Relaxed structures from a DFT study of these cases:
- an O vacancy with added 2 H near the interface of amorphous Al2O3 on amorphous InGaZnO4
- an O vacancy near the interface of amorphous Al2O3 on amorphous InGaZnO4

They can include metastable forms and reference structures, such as a clean host or a free molecule. Learned potentials proposed many of the starting structures, and made any amorphous part.

A periodic cell (Al52Ga20H2In20O157Zn20, charge +2), relaxed in r2SCAN:
271
Lattice="11 0 0 0 11 0 0 0 25.6374" pbc="T T T"
O 7.648 9.497 0.18
O 0.299 9.907 0.24
Ga 8.4 3.818 0.252
In 2.609 3.967 0.502
Zn 3.525 0.538 0.725
O 5.721 7.236 0.65
Zn 7.074 0.231 0.886
Ga 5.715 5.309 1.122
O 9.003 5.391 1.098
In 3.606 7.553 1.09
O 1.451 7.715 1.069
In 9.463 9.075 1.076
O 5.799 3.239 1.237
In 0.003 6.141 1.171
O 3.864 5.431 1.26
O 3.05 2.215 1.641
O 9.097 2.713 1.576
Zn 0.009 2.9 1.61
O 3.356 9.803 1.616
O 0.376 0.971 1.724
Zn 1.479 9.644 1.864
O 0.971 4.468 2.154
O 5.816 0.287 2.404
O 8.749 10.646 2.404
O 9.665 7.56 2.543
Ga 5.809 2.122 2.632
O 6.405 5.57 2.88
Zn 8.47 5.83 2.97
Ga 10.34 0.314 3.086
O 4.318 7.697 3.102
Ga 2.833 2.038 3.453
Zn 8.871 2.9 3.49
O 0.373 9.735 3.479
In 4.267 9.875 3.535
O 1.062 6.718 3.654
O 7.199 2.087 3.83
O 4.586 2.68 3.92
Zn 5.001 4.703 4.015
Ga 1.337 4.874 3.971
Ga 10.746 7.975 3.993
O 2.873 0.355 4.131
In 7.376 10.935 4.189
O 1.596 3.009 4.348
O 9.375 4.564 4.258
Zn 2.884 7.11 4.28
In 6.045 7.331 4.33
O 10.087 1.468 4.483
O 6.029 9.393 4.495
O 3.203 5.18 4.564
O 7.946 6.894 5.01
Zn 1.578 10.192 5.044
O 2.938 8.832 5.128
O 6.179 4.228 5.544
O 8.79 10.066 5.481
Ga 5.685 2.433 5.557
Zn 0.114 2.968 5.669
O 10.668 8.126 5.785
O 0.852 4.931 5.894
O 6.564 0.903 5.962
In 8.3 4.981 5.977
O 5.034 6.817 6.13
In 2.778 4.079 6.418
In 9.769 0.56 6.51
O 4.109 2.347 6.608
In 8.675 8.243 6.614
O 0.822 10.753 6.743
Zn 0.286 6.538 6.772
In 3.859 8.292 6.949
O 9.703 2.65 7.023
Zn 2.713 0.936 7.119
O 1.475 2.546 7.185
O 4.129 10.393 7.318
Zn 5.654 5.396 7.38
O 9.403 6.304 7.402
O 1.734 7.683 7.629
In 6.337 10.822 7.689
O 7.427 4.437 7.8
O 7.03 8.813 7.796
Ga 0.799 9.296 7.917
O 3.998 4.524 8.063
O 8.422 0.418 8.156
In 8.069 2.559 8.523
O 6.053 1.885 8.647
Ga 4.386 2.714 8.576
O 10.104 9.047 8.647
In 0.227 3.061 8.808
Zn 8.519 5.529 9.039
O 3.31 1.167 9.113
O 4.185 8.312 9.056
Ga 3.856 10.207 9.23
O 5.94 6.109 9.27
O 1.94 9.764 9.36
O 10.918 1.127 9.542
Zn 2.241 7.59 9.596
O 9.427 3.823 9.661
In 6.303 8.144 9.655
O 5.678 10.383 9.829
O 1.672 3.918 10.016
In 9.335 10.933 10.024
Zn 1.627 0.533 10.089
O 8.309 7.072 10.248
Ga 9.978 7.912 10.173
Ga 4.679 5.282 10.303
O 4.519 3.417 10.402
O 0.477 6.926 10.407
Zn 6.089 1.276 10.55
O 8.038 1.525 10.583
O 3.194 6.388 10.768
Ga 2.857 3.024 11.198
O 9.726 9.373 11.342
In 1.173 5.319 11.616
O 2.171 1.407 11.676
In 9.184 2.86 11.706
O 3.403 9.329 11.791
O 5.431 5.905 12.01
Zn 7.529 6.273 11.969
Ga 4.232 7.487 11.96
O 5.914 8.456 11.967
O 5.191 1.2 12.224
O 10.988 3.595 12.284
Zn 5.03 10.299 12.34
O 8.131 4.534 12.418
O 2.789 4.218 12.58
O 10.068 1.032 12.731
Ga 0.887 1.288 12.961
Ga 9.79 8.963 13.155
O 8.324 7.726 13.272
Ga 2.286 9.095 13.264
Zn 4.342 4.889 13.395
O 0.543 8.274 13.415
O 3.256 7.352 13.5
Ga 5.902 2.025 13.656
O 0.515 5.599 13.653
O 7.75 2.167 13.751
Ga 6.7 8.417 13.769
O 1.52 10.748 13.797
O 5.844 3.831 14.038
Al 0.071 3.95 14.069
Al 7.743 4.025 14.057
O 6.261 10.167 14.06
O 0.936 2.417 14.375
Al 0.638 6.987 14.641
O 9.516 9.936 14.684
In 9.292 1.064 14.752
O 9.437 3.725 14.85
O 7.482 5.54 15.056
O 3.102 9.247 15.104
O 5.719 7.577 15.225
O 5.304 1.431 15.348
Al 3.627 7.511 15.307
O 4.096 5.686 15.364
Al 1.909 10.474 15.5
Al 6.183 10.919 15.646
O 1.965 6.769 15.744
O 10.248 7.257 15.676
Al 5.814 5.67 15.783
O 3.063 3.382 15.88
O 0.665 4.229 16.049
Al 8.676 6.497 15.992
Al 1.424 2.473 16.092
Al 2.419 5.035 16.077
O 7.81 0.353 16.216
Al 9.84 8.979 16.196
O 2.309 0.946 16.314
O 8.156 8.213 16.323
O 0.54 9.684 16.342
Al 4.64 2.776 16.355
O 10.572 1.86 16.585
Al 9.858 3.598 16.657
O 5.762 4.099 16.752
O 5.535 9.752 16.802
Al 6.497 8.188 16.91
O 8.111 2.869 17.246
O 8.997 5.189 17.196
O 3.924 7.703 17.303
O 6.632 6.346 17.378
Al 7.301 4.396 17.568
Al 7.872 1.211 17.746
O 4.408 1.962 17.904
O 2.376 5.219 17.875
Al 4.202 9.339 17.869
O 2.734 10.22 17.934
Al 1.037 9.557 18.027
Al 2.819 1.1 18.103
O 1.587 2.48 18.111
Al 2.734 6.866 18.318
O 10.066 9.006 18.298
O 10.424 3.589 18.507
O 1.3 7.876 18.525
Al 10.874 1.771 18.574
O 6.521 0.51 18.665
O 6.741 8.451 18.702
O 9.238 0.94 18.803
Al 1.2 4.221 18.782
O 0.507 10.987 18.947
Al 7.214 6.751 19.126
Al 10.641 7.412 19.177
O 7.464 4.731 19.318
Al 9.406 4.942 19.337
O 8.968 6.76 19.353
Al 5.197 1.498 19.462
Al 9.63 10.357 19.453
O 0.189 5.686 19.555
O 4.614 9.358 19.663
Al 6.507 9.935 19.798
O 3.482 0.9 19.883
O 3.543 6.71 19.89
H 8.144 10.007 20.084
O 0.501 1.892 20.423
O 2.069 4.104 20.37
O 6.004 6.385 20.394
O 6.005 2.816 20.462
Al 4.904 7.773 20.674
Al 0.83 0.166 20.772
Al 6.158 4.63 20.805
O 5.755 0.322 20.929
O 10.995 7.918 20.879
O 2.048 9.819 20.873
Al 3.758 10.456 20.936
O 9.615 4.425 21.017
Al 3 5.47 21.032
O 10.23 10.415 21.128
H 10.258 8.37 21.308
O 6.406 8.796 21.34
Al 1.391 2.91 21.495
Al 0.046 5.554 21.603
Al 6.623 1.687 21.748
O 4.398 4.552 21.704
Al 1.693 8.245 21.776
O 1.718 6.392 21.86
O 3.681 8.277 21.949
O 8.225 2.251 22.343
O 7.122 4.769 22.366
O 2.726 2.349 22.536
Al 8.755 4.016 22.47
O 0.917 0.455 22.567
O 0.573 4.004 22.585
Al 7.276 9.303 22.75
O 9.917 6.129 22.829
O 3.867 10.876 22.76
Al 4.168 3.272 22.927
Al 10.516 10.248 22.923
O 9.027 9.034 23.009
O 7.146 0.082 23.146
O 5.537 2.105 23.123
Al 2.431 0.759 23.322
O 0.747 8.864 23.255
O 5.064 6.527 23.584
Al 4.234 8.018 23.591
Al 5.37 0.121 23.707
Al 6.567 5.752 23.746
Al 8.413 1.284 23.848
Al 9.367 7.428 23.765
O 5.687 9.186 23.975
O 7.604 7.2 24.125
O 9.914 0.434 24.23
O 9.338 3.815 24.189
Al 0.136 3.956 24.283
O 4.139 3.47 24.674
O 2.935 8.219 24.726
O 2.134 0.505 24.986
Al 1.096 8.428 25.005
O 7.491 1.96 25.202
Al 5.713 2.619 25.165
O 6.71 4.643 25.153
O 1.058 5.144 25.184
O 10.313 7.649 25.233
Al 6.626 8.225 25.244
O 5.194 0.8 25.325
O 0.535 2.557 25.277
Al 0.42 0.747 25.517

A periodic cell (Al52Ga20H2In20O157Zn20, charge +2), relaxed in r2SCAN:
271
Lattice="11 0 0 0 11 0 0 0 25.6374" pbc="T T T"
O 7.628 9.485 0.17
O 0.291 9.902 0.235
Ga 8.311 3.762 0.352
In 2.593 3.951 0.522
O 5.725 7.189 0.641
Zn 3.585 0.526 0.717
Zn 7.021 0.239 0.762
Ga 5.705 5.3 1.105
O 8.99 5.343 1.089
In 3.595 7.521 1.09
O 1.411 7.71 1.113
In 9.436 9.069 1.066
O 5.857 3.224 1.194
In 10.982 6.127 1.182
O 3.854 5.4 1.307
O 3.088 2.191 1.646
O 9.113 2.667 1.615
Zn 0.014 2.882 1.648
O 3.357 9.783 1.592
O 0.414 0.957 1.75
Zn 1.481 9.626 1.863
O 0.97 4.458 2.163
O 5.812 0.279 2.344
O 8.779 10.613 2.427
O 9.662 7.533 2.527
Ga 5.802 2.108 2.594
O 6.406 5.55 2.873
Zn 8.458 5.815 2.97
Ga 10.359 0.291 3.096
O 4.311 7.683 3.098
Ga 2.844 2.016 3.451
Zn 8.868 2.869 3.53
O 0.39 9.714 3.489
In 4.272 9.861 3.509
O 1.059 6.698 3.677
O 7.181 2.067 3.815
O 4.597 2.67 3.904
Zn 5 4.688 3.999
Ga 1.344 4.858 3.979
Ga 10.743 7.96 3.982
O 2.89 0.337 4.137
In 7.383 10.917 4.156
O 1.607 2.991 4.346
O 9.37 4.552 4.255
Zn 2.881 7.1 4.28
In 6.043 7.317 4.316
O 10.1 1.454 4.491
O 6.035 9.382 4.463
O 3.208 5.17 4.571
O 7.945 6.888 4.998
Zn 1.592 10.176 5.047
O 2.951 8.819 5.129
Ga 5.703 2.419 5.53
O 6.185 4.219 5.535
O 8.784 10.057 5.478
Zn 0.132 2.944 5.675
O 10.664 8.113 5.776
O 6.579 0.889 5.948
O 0.855 4.909 5.902
In 8.297 4.98 5.972
O 5.049 6.812 6.13
In 2.791 4.066 6.416
In 9.767 0.544 6.506
O 4.128 2.341 6.599
In 8.674 8.236 6.601
O 0.824 10.745 6.738
Zn 0.287 6.528 6.759
In 3.868 8.283 6.946
O 9.717 2.636 7.029
Zn 2.732 0.928 7.109
O 1.493 2.531 7.189
O 4.138 10.386 7.316
Zn 5.658 5.386 7.373
O 9.402 6.3 7.398
O 1.736 7.676 7.625
In 6.343 10.818 7.677
O 7.429 4.431 7.797
O 7.032 8.808 7.789
Ga 0.804 9.29 7.91
O 4.004 4.518 8.063
O 8.426 0.413 8.157
In 8.076 2.556 8.516
O 6.061 1.877 8.641
Ga 4.397 2.709 8.568
O 10.108 9.047 8.64
In 0.233 3.057 8.802
Zn 8.519 5.527 9.034
O 3.323 1.163 9.114
O 4.188 8.307 9.055
Ga 3.862 10.203 9.226
O 5.944 6.105 9.269
O 1.945 9.762 9.354
O 10.926 1.131 9.556
Zn 2.242 7.587 9.588
In 6.306 8.142 9.645
O 9.431 3.824 9.657
O 5.684 10.377 9.83
O 1.677 3.917 10.013
In 9.339 10.938 10.021
Zn 1.639 0.531 10.085
O 8.309 7.073 10.245
Ga 9.978 7.91 10.158
Ga 4.68 5.282 10.3
O 4.528 3.417 10.399
O 0.477 6.927 10.404
Zn 6.093 1.274 10.542
O 8.04 1.53 10.582
O 3.193 6.389 10.768
Ga 2.867 3.026 11.193
O 9.724 9.371 11.329
In 1.179 5.319 11.606
O 2.175 1.412 11.676
In 9.179 2.874 11.699
O 3.403 9.34 11.785
O 5.428 5.911 12.01
Zn 7.523 6.281 11.964
Ga 4.229 7.492 11.959
O 5.912 8.46 11.974
O 5.199 1.202 12.219
O 10.984 3.607 12.281
Zn 5.037 10.303 12.324
O 8.124 4.545 12.423
O 2.796 4.22 12.577
O 10.065 1.046 12.722
Ga 0.883 1.306 12.951
Ga 9.787 8.963 13.133
O 8.321 7.731 13.273
Ga 2.285 9.117 13.258
Zn 4.349 4.888 13.397
O 0.543 8.289 13.409
O 3.253 7.378 13.501
Ga 5.91 2.025 13.649
O 0.525 5.609 13.645
O 7.757 2.18 13.76
Ga 6.698 8.43 13.769
O 1.508 10.763 13.795
O 5.841 3.826 14.044
Al 0.062 3.968 14.064
Al 7.733 4.041 14.063
O 6.264 10.182 14.064
O 0.916 2.429 14.374
Al 0.644 6.998 14.628
In 9.297 1.076 14.745
O 9.509 9.95 14.652
O 9.431 3.762 14.855
O 7.469 5.559 15.069
O 3.087 9.267 15.113
O 5.723 7.611 15.238
Al 3.621 7.531 15.305
O 5.314 1.448 15.35
O 4.101 5.71 15.356
Al 1.893 10.496 15.498
Al 6.186 10.935 15.648
O 1.961 6.784 15.741
O 10.251 7.272 15.661
Al 5.81 5.725 15.81
O 3.068 3.401 15.866
O 0.665 4.246 16.05
Al 8.68 6.511 15.984
Al 1.423 2.497 16.084
Al 2.425 5.053 16.069
Al 9.833 8.998 16.149
O 7.818 0.356 16.22
O 2.305 0.971 16.298
Al 4.653 2.808 16.341
O 8.171 8.234 16.316
O 0.51 9.716 16.35
O 10.557 1.871 16.585
Al 9.854 3.612 16.655
O 5.759 4.143 16.763
O 5.532 9.774 16.816
Al 6.523 8.233 16.925
O 8.103 2.882 17.248
O 8.99 5.213 17.206
O 3.906 7.718 17.294
O 6.622 6.408 17.398
Al 7.298 4.409 17.581
Al 7.878 1.221 17.746
Al 4.17 9.354 17.844
O 4.424 1.984 17.89
O 2.393 5.233 17.863
O 2.717 10.251 17.911
Al 1.032 9.583 18.025
Al 2.823 1.138 18.081
O 1.583 2.507 18.093
Al 2.712 6.887 18.309
O 10.047 9.035 18.368
O 10.416 3.601 18.494
O 1.288 7.911 18.52
Al 10.876 1.801 18.58
O 6.535 0.522 18.674
O 6.833 8.533 18.715
O 9.228 0.944 18.827
Al 1.192 4.254 18.761
O 0.511 0.011 18.951
Al 7.214 6.79 19.14
Al 10.639 7.441 19.2
O 7.468 4.759 19.32
Al 9.417 4.982 19.304
O 8.963 6.791 19.384
Al 5.194 1.551 19.468
O 0.193 5.721 19.478
Al 9.713 10.406 19.48
O 4.59 9.362 19.638
Al 6.415 9.973 19.767
O 3.43 0.953 19.855
O 3.499 6.748 19.889
O 0.509 1.91 20.415
O 2.035 4.134 20.362
O 5.976 6.412 20.366
O 6.014 2.824 20.479
H 8.076 10.168 20.458
Al 4.864 7.78 20.701
Al 0.904 0.196 20.768
Al 6.149 4.643 20.802
O 5.65 0.356 20.881
O 10.992 7.882 20.931
O 2.09 9.825 20.87
Al 3.792 10.541 20.921
O 9.668 4.459 20.975
Al 2.977 5.493 21.017
O 10.292 10.443 21.144
O 6.335 8.814 21.338
H 10.285 8.376 21.367
Al 1.406 2.921 21.493
Al 0.045 5.557 21.636
O 4.383 4.6 21.662
Al 6.599 1.674 21.847
Al 1.73 8.255 21.801
O 1.694 6.382 21.885
O 3.655 8.214 21.998
Al 7.606 9.607 22.196
O 8.252 2.289 22.292
O 7.156 4.834 22.326
Al 8.782 4.099 22.425
O 2.765 2.397 22.524
O 0.993 0.5 22.554
O 0.567 3.986 22.601
O 3.904 10.909 22.746
Al 4.17 3.378 22.946
O 9.838 5.993 22.906
O 9.101 9.014 22.919
Al 10.605 10.296 22.947
O 7.019 0.079 23.006
O 5.621 2.381 23.152
Al 2.5 0.813 23.334
O 0.785 8.899 23.263
O 5.033 6.426 23.6
Al 4.18 7.903 23.647
Al 6.577 5.743 23.743
Al 9.311 7.4 23.76
Al 5.374 10.833 23.77
Al 8.723 1.723 23.922
O 9.991 0.511 24.216
O 9.351 3.556 24.166
O 7.607 7.144 24.179
O 5.427 9.105 24.197
Al 0.153 3.92 24.302
O 4.082 3.486 24.704
O 2.842 8.052 24.737
O 2.176 0.493 24.986
Al 1.062 8.391 25.019
Al 5.724 2.635 25.062
O 6.719 4.599 25.117
O 5.22 0.801 25.245
O 7.525 1.957 25.208
O 1.015 5.143 25.195
O 10.298 7.645 25.201
Al 6.601 8.215 25.206
O 0.595 2.552 25.317
Al 0.48 0.735 25.547

A periodic cell (Al52Ga20H2In20O157Zn20, charge +4), relaxed in r2SCAN:
271
Lattice="11 0 0 0 11 0 0 0 25.6374" pbc="T T T"
O 7.643 9.542 0.079
O 0.279 9.916 0.16
Ga 8.347 3.769 0.327
In 2.578 3.987 0.494
O 5.694 7.289 0.632
Zn 3.532 0.571 0.705
Zn 7.051 0.281 0.815
Ga 5.681 5.346 1.122
O 8.981 5.364 1.061
In 3.602 7.598 1.087
O 1.471 7.744 1.058
In 9.442 9.098 1.065
O 5.759 3.285 1.249
O 3.836 5.469 1.216
In 0.006 6.15 1.204
O 3.056 2.237 1.639
O 9.115 2.677 1.619
O 3.341 9.842 1.603
O 0.385 0.933 1.73
Zn 0.028 2.883 1.68
Zn 1.458 9.703 1.836
O 0.979 4.482 2.145
O 5.815 0.309 2.359
O 8.73 10.643 2.38
O 9.656 7.555 2.518
Ga 5.771 2.136 2.621
O 6.391 5.61 2.862
Zn 8.45 5.838 2.948
Ga 10.314 0.307 3.086
O 4.307 7.721 3.098
Ga 2.83 2.053 3.452
Zn 8.858 2.904 3.529
O 0.358 9.734 3.461
In 4.24 9.899 3.53
O 1.049 6.72 3.636
O 7.161 2.115 3.826
O 4.576 2.702 3.932
Zn 5.006 4.724 4.015
Ga 1.341 4.884 3.978
Ga 10.732 7.979 3.978
O 2.861 0.38 4.156
O 9.373 4.591 4.237
In 7.357 10.955 4.171
O 1.551 3.015 4.295
Zn 2.871 7.128 4.27
In 6.036 7.367 4.327
O 10.063 1.467 4.478
O 6 9.432 4.499
O 3.206 5.195 4.568
O 7.941 6.925 4.989
Zn 1.552 10.199 5.043
O 2.926 8.85 5.122
O 8.777 10.071 5.45
Ga 5.743 2.465 5.537
O 6.202 4.273 5.534
Zn 0.156 2.953 5.667
O 10.672 8.144 5.769
O 0.88 4.943 5.915
O 6.638 0.948 5.98
In 8.314 5.023 5.962
O 5.042 6.844 6.133
In 2.824 4.132 6.447
In 9.755 0.554 6.491
O 4.178 2.403 6.621
In 8.675 8.259 6.585
O 0.805 10.775 6.741
Zn 0.31 6.571 6.763
In 3.87 8.335 6.932
O 9.768 2.64 7.039
Zn 2.787 0.968 7.087
O 1.548 2.546 7.15
O 4.166 10.445 7.306
Zn 5.69 5.429 7.371
O 9.416 6.342 7.388
O 1.748 7.73 7.63
In 6.39 10.853 7.695
O 7.466 4.445 7.791
O 7.06 8.843 7.801
Ga 0.815 9.339 7.927
O 4.043 4.561 8.107
O 8.472 0.436 8.185
In 8.117 2.579 8.53
Ga 4.452 2.731 8.569
O 6.109 1.888 8.662
In 0.266 3.036 8.746
O 10.137 9.1 8.699
Zn 8.54 5.569 9.017
O 4.22 8.359 9.037
O 3.35 1.21 9.148
Ga 3.903 10.263 9.21
O 6 6.136 9.271
O 1.987 9.815 9.351
O 9.499 3.871 9.641
Zn 2.305 7.698 9.596
O 10.956 1.185 9.657
In 6.328 8.175 9.653
O 5.709 10.406 9.861
O 1.699 3.832 10.013
Zn 1.668 0.551 10.127
In 9.378 10.958 10.064
Ga 10.018 7.939 10.188
Ga 4.722 5.286 10.264
O 8.359 7.083 10.27
O 4.598 3.419 10.401
O 0.558 7.009 10.424
Zn 6.165 1.316 10.574
O 8.111 1.588 10.613
O 3.234 6.408 10.73
Ga 2.944 2.973 11.166
O 9.799 9.381 11.404
In 1.348 5.365 11.463
O 2.206 1.407 11.748
In 9.294 3.007 11.65
O 3.401 9.293 11.809
Zn 7.532 6.232 11.942
O 5.436 5.9 12.004
Ga 4.254 7.467 11.987
O 5.926 8.448 11.972
O 5.241 1.193 12.235
Zn 5.053 10.291 12.289
O 10.856 4.209 12.377
O 8.029 4.468 12.431
O 2.825 4.218 12.501
O 10.115 1.261 12.732
Ga 0.936 1.271 13.03
Ga 9.826 8.816 13.171
O 8.331 7.645 13.284
Ga 2.274 9.024 13.254
Zn 4.366 4.852 13.372
O 3.243 7.333 13.531
O 0.565 8.054 13.478
Ga 5.926 2 13.689
Ga 6.723 8.401 13.757
O 1.398 10.651 13.779
O 7.763 2.17 13.945
O 6.291 10.153 14.047
O 5.814 3.793 14.076
Al 0.068 4.027 14.1
Al 7.724 4.017 14.105
O 0.861 2.477 14.411
O 1.197 5.326 14.44
O 9.551 9.863 14.655
In 9.293 0.981 14.754
O 9.468 3.925 14.926
Al 0.778 6.958 14.872
O 7.414 5.521 15.102
O 3.136 9.279 15.081
O 5.701 7.598 15.219
O 4.066 5.691 15.314
Al 3.718 7.556 15.315
O 5.284 1.405 15.372
Al 1.882 10.435 15.464
Al 6.178 10.902 15.623
O 10.27 7.16 15.739
O 2.991 3.315 15.826
Al 5.761 5.679 15.83
Al 2.392 5.003 15.908
Al 8.676 6.401 16.002
O 2.068 6.976 16.077
O 7.808 0.241 16.237
Al 1.346 2.413 16.152
Al 9.822 8.914 16.187
O 2.253 0.892 16.297
Al 4.584 2.773 16.335
O 8.158 8.135 16.286
O 0.546 9.616 16.337
O 10.428 1.74 16.561
O 0.571 4.062 16.559
Al 9.763 3.503 16.735
O 5.677 4.114 16.791
O 5.553 9.767 16.82
Al 6.512 8.201 16.905
O 7.99 2.797 17.277
O 8.866 5.127 17.29
O 4.046 7.709 17.346
O 6.534 6.406 17.42
Al 7.2 4.325 17.634
Al 7.854 1.127 17.737
O 2.513 5.107 17.746
O 4.375 1.951 17.903
Al 4.221 9.34 17.852
Al 2.603 6.828 17.986
Al 1.115 9.533 17.99
O 2.769 10.218 17.959
Al 2.806 1.078 18.094
O 1.495 2.324 18.156
O 9.993 8.922 18.246
Al 1.077 4.221 18.411
O 10.209 3.404 18.607
O 1.306 7.915 18.571
O 6.495 0.492 18.715
Al 10.802 1.718 18.681
O 6.878 8.565 18.716
O 9.149 0.767 18.87
O 0.073 5.678 18.917
O 0.485 10.884 18.965
Al 7.166 6.766 19.107
Al 10.615 7.353 19.071
Al 9.406 4.973 19.242
O 7.327 4.787 19.362
O 8.895 6.801 19.431
Al 9.808 10.261 19.37
Al 5.151 1.525 19.474
O 3.328 6.601 19.721
O 4.65 9.284 19.713
Al 6.4 9.991 19.742
O 3.483 0.846 19.888
O 1.782 4.105 20.224
O 5.979 2.804 20.45
O 5.944 6.555 20.435
O 0.381 1.75 20.489
Al 4.536 7.593 20.454
Al 0.795 0.052 20.816
Al 6.092 4.667 20.8
Al 2.843 5.344 20.848
O 10.95 7.617 20.909
H 7.802 8.418 20.927
O 2.028 9.73 20.861
O 5.749 0.258 20.984
O 9.702 4.646 20.974
Al 3.724 10.429 20.967
O 10.175 10.201 21.102
O 7.28 9.193 21.187
H 10.259 8.192 21.27
Al 1.25 2.919 21.415
O 4.298 4.538 21.57
Al 6.663 1.713 21.747
Al 0.028 5.6 21.81
Al 1.678 8.161 21.775
O 1.723 6.305 21.874
O 3.683 8.227 21.889
O 8.246 2.396 22.231
O 7.102 4.845 22.325
O 2.63 2.351 22.445
Al 8.787 4.173 22.426
O 0.9 0.315 22.578
O 0.499 3.965 22.616
O 3.83 10.88 22.756
Al 4.08 3.284 22.862
Al 7.446 9.577 22.946
O 5.476 2.144 23.043
Al 10.515 10.192 23.009
O 9.801 5.947 23.052
O 7.189 0.301 23.156
O 0.734 8.747 23.234
O 9.09 9.016 23.208
Al 2.392 0.78 23.306
Al 4.254 8.023 23.545
Al 5.362 0.277 23.628
O 5.045 6.524 23.574
Al 6.536 5.748 23.756
O 5.786 9.21 23.8
Al 8.58 1.666 23.866
Al 9.329 7.36 23.91
O 9.925 0.534 24.205
O 9.297 3.563 24.171
O 7.593 7.142 24.201
Al 0.095 3.92 24.328
O 4.078 3.487 24.613
O 2.967 8.269 24.685
O 2.127 0.545 24.971
Al 1.12 8.418 25.007
O 6.651 4.618 25.131
O 7.46 2.046 25.221
Al 5.678 2.714 25.164
O 1.001 5.16 25.166
Al 6.611 8.242 25.211
O 5.183 0.861 25.277
O 0.557 2.572 25.337
O 10.329 7.627 25.302
Al 0.417 0.763 25.521
